Relaxed structures from a DFT study of one Ir atom on free-standing monolayer 1H-WS2 with two neighbouring empty S columns

They can include metastable forms and reference structures, such as a clean host or a free molecule. Learned potentials proposed many of the starting structures, and made any amorphous part.

A slab (IrS50W27, net moment 3 μB), relaxed in r2SCAN+rVV10:
78
Lattice="14.2655 8.2362 0 -14.2655 8.2362 0 0 0 17" pbc="T T F"
S 2.185 1.317 6.816
S -2.33 4.037 6.817
S 0.735 4.004 6.817
S -5.54 4.135 6.805
S 3.93 4.116 6.787
S 7.141 4.148 6.785
S -10.414 6.898 6.824
S -7.159 6.884 6.8
S -3.954 6.862 6.802
S -0.793 6.851 6.813
S 2.36 6.852 6.803
S 5.553 6.891 6.791
S 8.78 6.914 6.801
S 12.108 6.996 6.84
S -8.764 9.625 6.787
S -5.544 9.633 6.794
S -2.361 9.642 6.806
S 0.793 9.639 6.814
S 3.953 9.644 6.808
S 7.162 9.644 6.801
S 10.443 9.647 6.813
S -3.911 12.417 6.81
S 5.517 12.393 6.821
S -0.743 12.466 6.841
S 2.323 12.455 6.845
W 3.9 2.29 8.345
W 5.539 5.047 8.341
W 8.74 5.073 8.349
W -7.149 10.546 8.342
W -2.211 2.224 8.385
W 0.597 2.211 8.397
W -3.946 5.021 8.365
W -0.792 4.997 8.377
W 2.35 5.003 8.36
W -7.139 5.056 8.366
W -11.986 7.782 8.417
W -8.76 7.806 8.357
W -5.552 7.794 8.354
W -2.375 7.792 8.364
W 0.788 7.785 8.367
W 3.956 7.792 8.356
W 7.158 7.807 8.351
W 10.391 7.836 8.367
W 5.553 10.548 8.367
W 8.765 10.546 8.364
W -3.953 10.562 8.357
W -0.784 10.568 8.375
W 2.368 10.564 8.377
W -2.326 13.343 8.402
W 3.925 13.321 8.399
W 13.525 7.966 8.467
W 0.78 13.38 8.45
S 2.267 1.362 9.931
S -2.345 4.043 9.931
S 0.752 4.03 9.942
S -5.54 4.134 9.923
S 3.95 4.113 9.902
S 7.133 4.145 9.898
S -7.153 6.896 9.916
S -3.962 6.868 9.919
S -0.795 6.86 9.926
S 2.371 6.85 9.917
S 5.557 6.879 9.903
S 8.76 6.907 9.907
S -8.755 9.639 9.901
S -5.556 9.637 9.906
S -2.377 9.635 9.923
S 0.79 9.624 9.93
S 3.963 9.625 9.924
S 7.163 9.63 9.918
S 10.412 9.641 9.93
S -3.953 12.398 9.922
S 5.544 12.379 9.933
S -10.369 6.923 9.953
S 11.99 6.98 9.974
S -0.778 12.417 9.964
S 2.341 12.408 9.964
Ir 0.635 15.228 10.214

A slab (IrS50W27, net moment 3 μB), relaxed in r2SCAN+rVV10:
78
Lattice="14.2655 8.2362 0 -14.2655 8.2362 0 0 0 17" pbc="T T F"
S -2.338 4.03 6.845
S 0.746 4.011 6.825
S -5.542 4.112 6.814
S 3.933 4.077 6.788
S -3.957 6.847 6.808
S -0.795 6.825 6.821
S 2.362 6.838 6.801
S -10.45 6.879 6.817
S -7.171 6.863 6.803
S 5.55 6.862 6.794
S 8.779 6.886 6.811
S 12.094 6.996 6.838
S -12.054 9.477 6.817
S -8.757 9.59 6.788
S -5.542 9.609 6.792
S -2.354 9.625 6.801
S 0.79 9.615 6.805
S 3.946 9.624 6.802
S 7.15 9.614 6.806
S 10.403 9.605 6.84
S -7.123 12.355 6.786
S -3.908 12.392 6.802
S 2.311 12.443 6.816
S 5.517 12.368 6.813
S -0.71 12.464 6.813
W 5.538 5.016 8.343
W -10.354 10.476 8.346
W -7.146 10.518 8.341
W -5.522 13.277 8.35
W -2.311 2.23 8.45
W 0.723 2.208 8.418
W -7.149 5.034 8.367
W -3.953 5.014 8.377
W -0.787 4.983 8.399
W 2.36 4.99 8.358
W -12.072 7.655 8.397
W -8.778 7.778 8.36
W -5.56 7.775 8.356
W -2.374 7.78 8.367
W 0.788 7.77 8.366
W 3.954 7.774 8.355
W 7.151 7.776 8.358
W 10.375 7.796 8.402
W -3.946 10.541 8.351
W 5.541 10.527 8.363
W 8.74 10.518 8.374
W -0.77 10.562 8.364
W 2.356 10.552 8.365
W -2.303 13.326 8.367
W 3.911 13.296 8.377
W 0.801 13.453 8.384
W -0.62 15.969 8.462
S -5.556 4.117 9.929
S 3.95 4.078 9.902
S 2.375 6.838 9.916
S -10.419 6.879 9.942
S -7.168 6.872 9.917
S -3.969 6.864 9.924
S -0.793 6.856 9.934
S 5.547 6.85 9.906
S 8.742 6.859 9.922
S -11.975 9.524 9.932
S -8.75 9.609 9.903
S -5.55 9.618 9.904
S -2.364 9.633 9.918
S 0.791 9.616 9.923
S 3.947 9.615 9.919
S 7.136 9.605 9.923
S -7.129 12.35 9.899
S -3.923 12.379 9.908
S -0.73 12.442 9.93
S 2.309 12.428 9.931
S 5.523 12.361 9.925
S 0.789 4.038 9.953
S -2.37 4.068 9.964
S 10.344 9.599 9.965
S -2.241 15.142 9.974
Ir -0.78 1.178 10.214

A slab (IrS50W27, net moment 3 μB), relaxed in r2SCAN+rVV10:
78
Lattice="14.2655 8.2362 0 -14.2655 8.2362 0 0 0 17" pbc="T T F"
S 0.817 4.189 6.729
S 3.993 4.139 6.824
S -2.419 4.152 6.776
S -10.453 6.88 6.84
S -7.194 6.886 6.843
S -4.007 6.897 6.834
S -0.807 6.892 6.818
S 2.409 6.902 6.813
S -11.912 9.584 6.768
S -8.729 9.623 6.835
S 0.795 9.612 6.843
S 3.981 9.621 6.835
S 2.363 12.361 6.816
S -5.584 4.143 6.854
S 7.175 4.148 6.869
S 5.598 6.882 6.851
S 8.829 6.898 6.915
S -5.556 9.636 6.857
S -2.385 9.625 6.858
S 7.14 9.629 6.862
S 10.3 9.612 6.855
S -3.91 12.392 6.912
S -0.79 12.357 6.895
S 5.508 12.383 6.854
S -2.03 15.17 7.136
Ir -0.765 0.822 7.819
W -2.474 2.413 8.35
W 0.875 2.429 8.273
W -0.795 5.037 8.345
W 3.944 2.298 8.374
W 5.563 5.048 8.409
W -7.173 5.062 8.411
W -3.993 5.077 8.398
W 2.395 5.075 8.366
W -12.095 7.748 8.367
W -8.799 7.796 8.392
W -5.591 7.797 8.408
W -2.401 7.784 8.398
W 0.804 7.776 8.385
W 3.987 7.796 8.399
W 7.168 7.803 8.429
W -7.147 10.537 8.415
W -3.966 10.526 8.438
W -0.786 10.494 8.433
W 2.39 10.51 8.401
W 5.538 10.544 8.415
W 8.708 10.552 8.427
W 0.799 13.196 8.444
W 3.892 13.295 8.404
W 10.405 7.817 8.499
W -5.511 13.287 8.459
W -2.349 13.221 8.556
W -0.406 15.262 9.051
S 2.244 1.333 9.904
S 0.782 4.125 9.931
S 3.949 4.123 9.941
S -0.794 6.847 9.929
S -10.486 6.916 9.933
S 7.128 4.13 9.985
S -5.572 4.162 9.97
S -2.363 4.154 9.961
S -7.207 6.894 9.965
S -3.996 6.887 9.968
S 2.392 6.872 9.952
S 5.566 6.877 9.972
S 8.752 6.904 10.004
S -8.769 9.617 9.955
S -5.578 9.609 9.982
S -2.381 9.581 9.99
S 0.814 9.574 9.966
S 3.971 9.611 9.975
S 7.13 9.637 9.988
S 10.357 9.67 10.003
S -3.984 12.311 10.046
S 2.367 12.344 10.001
S 5.503 12.391 9.967
S -0.738 12.299 10.068
S -2.422 15.022 10.271
